Relaxed surfaces of CaFe2Si2 (I4/mmm)

Miller indices refer to the conventional cell with roughly a = 3.9 Å, c = 10.1 Å. A slab's termination, or an adsorbate's site, needn't be the most stable one. Unless it was free, the lattice is the bulk crystal's, which may come from another functional.

A (001) slab (12 Ca, 24 Fe and 24 Si atoms), relaxed in r2SCAN:
60
Lattice="7.8177 0 0 0 7.7644 0 0 0 30.6373" pbc="T T F"
Ca 3.905 0 7.662
Ca 7.814 3.882 7.662
Si 1.937 1.936 8.786
Si 5.845 1.946 8.788
Si 1.936 5.828 8.788
Si 5.845 5.818 8.786
Fe 2.077 0 10.118
Fe 6.034 -0.001 10.113
Fe 7.81 1.924 10.139
Fe 3.9 1.958 10.14
Fe 2.125 3.882 10.113
Fe 5.986 3.882 10.118
Fe 3.901 5.807 10.139
Fe 7.809 5.84 10.14
Si 4.07 -0.001 11.442
Si 0.161 3.881 11.442
Si 0.153 0 11.476
Si 4.062 3.883 11.476
Ca 2.092 1.941 12.71
Ca 6.001 1.941 12.709
Ca 2.093 5.824 12.709
Ca 6.001 5.823 12.71
Si 0.114 0 13.976
Si 4.022 0 13.97
Si 0.113 3.882 13.97
Si 4.023 3.882 13.976
Fe 2.073 0.002 15.317
Fe 0.28 1.943 15.321
Fe 4.186 1.939 15.321
Fe 2.07 3.88 15.317
Fe 5.982 3.884 15.317
Fe 0.277 5.821 15.321
Fe 4.189 5.825 15.321
Fe 5.979 7.763 15.317
Si 2.237 1.941 16.667
Si 6.145 1.941 16.662
Si 2.236 5.824 16.662
Si 6.146 5.823 16.667
Ca 0.258 0 17.929
Ca 4.166 0 17.927
Ca 0.258 3.883 17.927
Ca 4.166 3.882 17.929
Si 2.189 1.942 19.195
Si 6.106 1.941 19.161
Si 2.197 5.823 19.161
Si 6.098 5.824 19.195
Fe 6.267 0.017 20.498
Fe 0.225 1.942 20.524
Fe 4.182 1.941 20.519
Fe 2.358 3.899 20.498
Fe 6.268 3.866 20.497
Fe 0.273 5.823 20.519
Fe 4.134 5.824 20.524
Fe 2.359 7.748 20.497
Si 4.323 3.877 21.849
Si 0.414 7.759 21.849
Si 4.322 0.005 21.851
Si 0.413 3.887 21.851
Ca 2.353 1.941 22.975
Ca 6.262 5.823 22.975

A (001) slab (6 Ca, 12 Fe and 12 Si atoms), relaxed in r2SCAN with the first 10 atoms held:
30
Lattice="3.8822 0 0 0 7.8177 0 0 0 29.3832" pbc="T T F"
Si 1.941 2.198 12.716
Si 1.941 6.107 12.716
Fe 1.941 0.248 14.061
Fe 0 2.366 14.069
Fe 1.941 4.157 14.061
Fe 0 6.275 14.069
Si 0 0.416 15.413
Si 0 4.325 15.413
Ca 1.941 2.35 16.667
Ca 1.941 6.259 16.667
Si 0 0.108 7.716
Si 0 4.017 7.716
Fe 1.941 0.285 8.909
Fe 0 2.046 8.916
Fe 1.941 4.194 8.909
Fe 0 5.955 8.916
Si 1.941 2.243 10.196
Si 1.941 6.151 10.196
Ca 0 0.262 11.457
Ca 0 4.171 11.457
Si 0 0.378 17.918
Si 0 4.287 17.918
Fe 1.941 0.547 19.282
Fe 0 2.341 19.281
Fe 1.941 4.456 19.282
Fe 0 6.25 19.281
Si 1.941 2.508 20.685
Si 1.941 6.417 20.685
Ca 0 0.536 21.809
Ca 0 4.445 21.809

A (103) slab (6 Ca, 12 Fe and 12 Si atoms), relaxed in r2SCAN:
30
Lattice="3.8822 0 0 -1.9411 7.9399 0 0 0 29.0141" pbc="T T F"
Si 0 1.365 7.817
Fe 0 3.667 7.76
Ca 0 7.052 7.998
Si 1.941 4.761 8.386
Fe 1.941 2.354 8.73
Fe 0 0.773 10.106
Si 1.941 6.351 10.304
Ca 0 4.088 10.682
Si 1.941 1.795 11
Fe 0 7.377 11.229
Fe 1.941 5.775 12.62
Si 1.941 3.416 12.91
Ca 0 1.127 13.241
Si 0 6.782 13.537
Fe 0 4.425 13.812
Fe 1.941 2.809 15.202
Si 1.941 0.452 15.477
Ca 1.941 6.107 15.773
Si 0 3.817 16.104
Fe 0 1.458 16.395
Fe 0 7.797 17.785
Si 0 5.439 18.014
Ca 1.941 3.146 18.332
Si 0 0.883 18.71
Fe 1.941 6.46 18.908
Fe 0 4.88 20.285
Si 0 2.473 20.629
Ca 1.941 0.181 21.016
Si 1.941 5.869 21.197
Fe 1.941 3.566 21.254

A (105) slab (12 Ca, 24 Fe and 24 Si atoms, net moment 2.6 μB), relaxed in r2SCAN:
60
Lattice="7.7644 0 0 1.9411 10.9559 0 0 0 26.1637" pbc="T T F"
Ca 1.941 7.456 7.583
Si 3.933 5.286 7.805
Si 7.715 5.282 7.806
Fe 3.882 3.043 8.199
Fe 7.765 3.039 8.205
Fe 1.942 4.762 8.981
Fe 5.823 4.757 9.007
Si 1.945 2.331 9.172
Si 5.82 2.337 9.176
Ca 5.825 10.912 9.27
Ca 1.94 10.938 9.351
Si 3.878 8.632 9.505
Si 7.768 8.63 9.504
Fe 3.883 6.309 9.877
Fe 7.764 6.307 9.877
Fe 1.941 8.124 10.814
Fe 5.823 8.127 10.774
Si 1.941 5.797 11.096
Si 5.823 5.801 11.097
Ca 3.884 3.449 11.237
Ca 7.763 3.448 11.237
Si 1.948 1.122 11.37
Si 5.817 1.121 11.368
Fe 3.885 9.719 11.638
Fe 7.761 9.717 11.637
Fe 3.885 0.603 12.646
Fe 7.762 0.615 12.642
Si 1.94 9.23 12.903
Si 5.824 9.211 12.903
Ca 3.88 6.88 13.082
Ca 7.767 6.878 13.082
Si 1.942 4.527 13.261
Si 5.823 4.546 13.261
Fe 1.944 2.186 13.521
Fe 5.821 2.199 13.517
Fe 3.885 4.041 14.527
Fe 7.761 4.039 14.525
Si 3.889 1.681 14.796
Si 7.758 1.679 14.794
Ca 3.884 10.31 14.926
Ca 7.762 10.309 14.927
Si 1.941 7.961 15.068
Si 5.823 7.957 15.067
Fe 1.941 5.634 15.35
Fe 5.823 5.63 15.389
Fe 7.764 7.449 16.287
Fe 3.882 7.45 16.287
Si 3.878 5.127 16.66
Si 7.769 5.126 16.659
Ca 1.943 2.82 16.813
Ca 5.822 2.845 16.893
Si 3.885 0.464 16.987
Si 7.761 0.47 16.992
Fe 1.94 8.996 17.183
Fe 5.823 9 17.157
Fe 3.881 10.719 17.959
Fe 7.765 10.715 17.965
Si 3.932 8.475 18.358
Si 7.713 8.472 18.359
Ca 1.942 6.301 18.58

A (104) slab (20 Ca, 40 Fe and 40 Si atoms, net moment 0.1 μB), relaxed in r2SCAN:
100
Lattice="7.8177 0 0 4.1726 18.6961 0 0 0 25.9084" pbc="T T F"
Ca 7.833 3.148 7.634
Si 2.022 0.983 7.652
Si 5.843 0.97 7.67
Fe 5.969 17.404 7.801
Fe 9.864 17.39 7.802
Ca 5.991 14.129 8.537
Ca 9.897 14.132 8.537
Fe 7.826 0.139 8.644
Si 7.976 11.906 8.649
Si 4.013 16.447 8.624
Fe 3.912 0.144 8.695
Si 4.065 11.907 8.659
Si 7.917 16.448 8.65
Fe 3.878 9.64 8.885
Fe 7.788 9.638 8.882
Si 5.882 4.144 9.646
Ca 3.902 6.386 9.584
Si 1.959 4.157 9.651
Ca 7.805 6.41 9.677
Si 5.83 8.704 9.726
Si 9.745 8.702 9.727
Fe 6.007 11.108 9.747
Fe 9.91 11.107 9.744
Fe 1.838 1.823 9.787
Fe 5.712 1.82 9.793
Si 4.045 15.119 10.713
Si 7.952 15.114 10.724
Si 3.764 1.028 10.848
Si 7.671 1.034 10.808
Fe 3.924 3.395 10.793
Fe 7.837 3.386 10.833
Fe 3.9 12.774 10.829
Fe 7.809 12.767 10.823
Ca 5.987 17.417 10.799
Ca 9.897 17.416 10.799
Si 1.966 7.349 11.8
Si 5.859 7.351 11.793
Fe 1.829 4.99 11.876
Fe 5.734 4.99 11.87
Ca 3.903 9.671 11.875
Ca 7.81 9.668 11.876
Si 5.846 12.003 11.911
Si 9.756 12.001 11.908
Fe 6.002 14.375 11.875
Fe 9.917 14.374 11.872
Fe 3.917 6.625 12.949
Si 7.961 18.313 12.916
Si 11.875 18.305 12.908
Ca 1.815 1.935 12.959
Ca 5.739 1.94 12.95
Si 3.765 4.259 12.992
Si 7.67 4.266 13.002
Fe 7.82 6.632 12.952
Fe 3.907 15.939 12.956
Fe 7.809 15.948 12.96
Fe 5.723 8.197 14.034
Fe 9.629 8.197 14.036
Si 5.88 10.57 14.001
Si 9.789 10.57 13.997
Ca 3.915 12.903 14.035
Ca 7.825 12.901 14.032
Fe 5.994 17.58 14.04
Fe 9.897 17.583 14.033
Si 5.868 15.219 14.116
Si 9.761 15.225 14.109
Fe 3.631 0.481 15.116
Fe 7.535 0.49 15.077
Si 3.79 2.848 15.059
Si 7.701 2.841 15.105
Ca 1.83 5.156 15.109
Ca 5.739 5.154 15.11
Fe 3.915 9.803 15.081
Fe 7.828 9.8 15.085
Si 3.775 7.457 15.186
Si 7.68 7.454 15.194
Fe 1.844 2.058 16.121
Fe 5.715 2.05 16.118
Fe 5.725 11.465 16.164
Fe 9.629 11.465 16.161
Si 5.898 13.866 16.183
Si 9.797 13.872 16.181
Ca 3.922 16.162 16.231
Ca 7.825 16.185 16.325
Si 5.845 18.428 16.261
Si 9.768 18.414 16.259
Fe 3.937 12.936 17.021
Fe 7.849 12.931 17.029
Fe 3.64 3.732 17.213
Fe 7.548 3.738 17.267
Si 3.809 6.126 17.259
Si 7.714 6.124 17.284
Si 3.752 10.667 17.25
Si 7.661 10.664 17.258
Ca 5.736 8.443 17.372
Ca 9.646 8.44 17.371
Fe 1.862 5.182 18.108
Fe 5.757 5.17 18.107
Si 1.708 2.907 18.246
Ca 7.54 0.728 18.275
Si 5.534 2.893 18.252
